Relaxed structures: Fm-3m Cu(110) on P63/mmc Re(10-11)

6 cells of Cu(110) on 4 of Re(10-11), with [1-10] along [2-1-1-3]; the film is strained by +4.0% and −1.2% in the plane and −0.2% along its normal. The learned potential PET-MAD placed the film on the substrate, for up to three pairs of terminations. DFT then relaxed up to 6 Å on each side of the interface, with the rest of the substrate held and the rest of the film rigid, and the same atoms of each slab alone.

The interface (Cu60Re48), relaxed in r2SCAN+rVV10:
108
Lattice="1.3755 5.0456 0 -9.6285 5.0456 0 0 0 38.4" pbc="T T F"
Re -8.252 5.06 7.38
Re -5.501 5.06 7.38
Re -2.75 5.06 7.38
Re 0.001 5.06 7.38
Re -4.12 2.724 7.659
Re -1.369 2.724 7.659
Re -8.247 7.77 7.659
Re -5.496 7.77 7.659
Re 0.001 1.158 9.365
Re -6.877 6.204 9.365
Re -4.126 6.204 9.365
Re -1.375 6.204 9.365
Re -5.501 3.877 9.674
Re -2.75 3.877 9.674
Re 0.001 3.877 9.674
Re -6.877 8.923 9.674
Re -4.126 2.266 11.481
Re -1.375 2.266 11.481
Re -8.252 7.312 11.481
Re -5.501 7.312 11.481
Re -6.878 4.978 11.834
Re -4.127 4.978 11.834
Re -1.376 4.978 11.834
Re -8.254 10.024 11.834
Re -5.503 3.43 13.569
Re -2.747 3.424 13.577
Re 0 3.423 13.593
Re -6.885 8.433 13.604
Re -1.359 1.076 13.932
Re -8.253 6.11 13.943
Re -5.516 6.115 13.912
Re -2.724 6.124 13.909
Re -6.882 4.523 15.739
Re -4.121 4.508 15.688
Re -1.371 4.52 15.72
Re -8.252 9.554 15.745
Re -4.121 7.233 15.946
Re -2.732 2.208 16.027
Re -6.885 7.264 16.019
Re 0.002 2.198 16.052
Re -2.801 5.813 17.709
Re -5.604 5.544 17.802
Re -8.258 5.686 17.813
Re -0.02 5.728 17.752
Re -4.107 3.478 18.077
Re -5.243 8.041 18.106
Re -1.295 3.456 18.151
Re -8.251 8.34 18.155
Cu -2.862 1.975 19.641
Cu -0.133 1.835 19.816
Cu -6.777 6.595 19.825
Cu -7.768 4.135 19.895
Cu -2.89 4.736 20.001
Cu 0.285 4.581 20.103
Cu -4.148 6.863 20.209
Cu -5.34 4.438 20.432
Cu -1.57 3.318 21.254
Cu -8.033 7.927 21.299
Cu -8.672 5.474 21.444
Cu -1.166 5.843 21.531
Cu -3.976 2.784 22.113
Cu -5.756 8.59 22.243
Cu -3.389 5.283 22.303
Cu -6.399 6.077 22.258
Cu -0.425 1.861 22.642
Cu 0.326 4.39 22.64
Cu -5.228 4.39 23.616
Cu -4.508 6.965 23.631
Cu -1.875 3.641 23.675
Cu -7.859 7.711 23.708
Cu -8.559 5.203 23.779
Cu -1.161 6.157 23.816
Cu -3.882 2.771 24.925
Cu -3.208 5.278 24.935
Cu -6.521 6.077 24.929
Cu -5.849 8.591 24.935
Cu -0.388 1.907 25.001
Cu 0.295 4.412 25.004
Cu -1.768 3.578 26.22
Cu -5.207 4.419 26.22
Cu -8.646 5.26 26.22
Cu -1.081 6.101 26.22
Cu -4.519 6.942 26.22
Cu -7.958 7.783 26.22
Cu -0.393 1.897 27.453
Cu -3.832 2.738 27.453
Cu 0.295 4.42 27.453
Cu -3.144 5.261 27.453
Cu -6.582 6.102 27.453
Cu -5.895 8.624 27.453
Cu -1.767 3.581 28.686
Cu -5.206 4.422 28.686
Cu -8.644 5.263 28.686
Cu -1.079 6.104 28.686
Cu -4.518 6.945 28.686
Cu -7.957 7.786 28.686
Cu -0.393 1.897 29.981
Cu -3.831 2.737 29.981
Cu 0.295 4.419 29.981
Cu -3.144 5.26 29.981
Cu -6.582 6.101 29.981
Cu -5.895 8.624 29.981
Cu -1.769 3.577 31.105
Cu -5.208 4.418 31.105
Cu -8.647 5.258 31.105
Cu -1.081 6.099 31.105
Cu -4.52 6.94 31.105
Cu -7.959 7.781 31.105

The strained slab of Fm-3m Cu(110) alone (Cu60), relaxed in r2SCAN+rVV10:
60
Lattice="1.3755 5.0456 0 -9.6285 5.0456 0 0 0 25.6" pbc="T T F"
Cu -0.471 1.891 7.252
Cu -3.91 2.732 7.252
Cu 0.216 4.413 7.252
Cu -3.222 5.254 7.252
Cu -6.661 6.095 7.252
Cu -5.973 8.618 7.252
Cu -1.847 3.573 8.373
Cu -5.285 4.414 8.373
Cu -8.724 5.255 8.373
Cu -1.159 6.096 8.373
Cu -4.598 6.937 8.373
Cu -8.036 7.778 8.373
Cu -0.471 1.891 9.677
Cu -3.91 2.732 9.677
Cu 0.217 4.414 9.677
Cu -3.222 5.255 9.677
Cu -6.661 6.096 9.677
Cu -5.973 8.619 9.677
Cu -1.847 3.573 10.914
Cu -5.285 4.414 10.914
Cu -8.724 5.255 10.914
Cu -1.159 6.096 10.914
Cu -4.598 6.937 10.914
Cu -8.036 7.778 10.914
Cu -0.471 1.891 12.163
Cu -3.91 2.732 12.163
Cu 0.216 4.413 12.163
Cu -3.222 5.254 12.163
Cu -6.661 6.095 12.163
Cu -5.973 8.618 12.163
Cu -1.847 3.572 13.422
Cu -5.286 4.413 13.422
Cu -8.724 5.254 13.422
Cu -1.159 6.095 13.422
Cu -4.598 6.936 13.422
Cu -8.037 7.777 13.422
Cu -0.471 1.891 14.655
Cu -3.91 2.732 14.655
Cu 0.217 4.414 14.655
Cu -3.222 5.255 14.655
Cu -6.661 6.096 14.655
Cu -5.973 8.619 14.655
Cu -1.845 3.575 15.887
Cu -5.284 4.416 15.887
Cu -8.723 5.257 15.887
Cu -1.158 6.098 15.887
Cu -4.596 6.939 15.887
Cu -8.035 7.78 15.887
Cu -0.471 1.891 17.182
Cu -3.91 2.732 17.182
Cu 0.216 4.413 17.182
Cu -3.222 5.254 17.182
Cu -6.661 6.095 17.182
Cu -5.973 8.618 17.182
Cu -1.848 3.571 18.307
Cu -5.286 4.412 18.307
Cu -8.725 5.253 18.307
Cu -1.16 6.094 18.307
Cu -4.599 6.935 18.307
Cu -8.037 7.775 18.307
